Relaxed structures from a DFT study of the gas-phase ligand exchange Ni(tmeda)Cl2 + AlH(CH3)2 → NiH(tmeda)Cl + Al(CH3)2Cl; tmeda: tetramethylethylenediamine

They can include metastable forms and fragments. Learned potentials proposed many of the starting structures.

An intermediate (1 Al, 8 C, 2 Cl, 23 H, 2 N and 1 Ni atoms, triplet), relaxed in ωB97X-D3(BJ):
37
pbc="F F F"
Ni -0.699 0.72 -0.194
C -1.323 -2.177 -0.753
H -0.302 -2.192 -1.155
H -2.004 -1.842 -1.548
H -1.61 -3.199 -0.443
N -1.404 -1.24 0.378
C -2.779 -1.256 0.907
H -3.471 -0.938 0.12
H -2.886 -0.541 1.729
H -3.04 -2.274 1.253
C -0.428 -1.594 1.425
H 0.511 -1.876 0.929
H -0.772 -2.471 2.005
C -0.19 -0.411 2.351
H -1.14 -0.095 2.801
H 0.488 -0.697 3.176
N 0.357 0.74 1.604
C 0.085 2.001 2.321
H 0.558 1.989 3.32
H 0.488 2.836 1.735
H -0.999 2.141 2.413
C 1.808 0.6 1.397
H 2.339 0.61 2.365
H 2.031 -0.335 0.869
H 2.162 1.433 0.777
Cl -2.612 1.808 0.121
Cl 0.505 2.728 -1.154
Al 1.112 0.893 -2.254
C 0.003 0.643 -3.846
H 0.105 -0.373 -4.266
H -1.065 0.806 -3.622
H 0.275 1.353 -4.646
C 3.052 0.626 -2.256
H 3.537 1.319 -2.965
H 3.518 0.794 -1.271
H 3.319 -0.396 -2.578
H 0.473 -0.133 -1.046

The reactants' complex (1 Al, 8 C, 2 Cl, 23 H, 2 N and 1 Ni atoms, triplet), relaxed in ωB97X-D3(BJ):
37
pbc="F F F"
Ni -1.407 0.722 0.683
C 1.488 1.241 0.982
H 2.399 1.252 1.605
H 1.637 0.57 0.127
H 1.299 2.249 0.592
N 0.33 0.804 1.787
C 0.175 1.702 2.947
H 1.079 1.671 3.581
H -0.708 1.41 3.527
H 0.023 2.729 2.588
C 0.491 -0.599 2.232
H -0.181 -0.754 3.087
H 1.523 -0.776 2.584
C 0.145 -1.558 1.103
H 0.275 -2.604 1.433
H 0.807 -1.39 0.242
N -1.245 -1.328 0.644
C -2.223 -1.935 1.568
H -3.238 -1.695 1.229
H -2.087 -3.031 1.595
H -2.111 -1.52 2.576
C -1.446 -1.89 -0.707
H -0.701 -1.476 -1.395
H -1.349 -2.99 -0.684
H -2.451 -1.625 -1.062
Cl -0.868 1.457 -1.412
Cl -3.05 1.229 2.041
Al 0.946 0.531 -2.646
C 2.178 2.059 -2.778
H 1.705 2.917 -3.285
H 2.531 2.416 -1.795
H 3.077 1.795 -3.364
C 0.024 -0.135 -4.248
H 0.732 -0.611 -4.951
H -0.476 0.681 -4.798
H -0.749 -0.888 -4.013
H 1.425 -0.632 -1.62
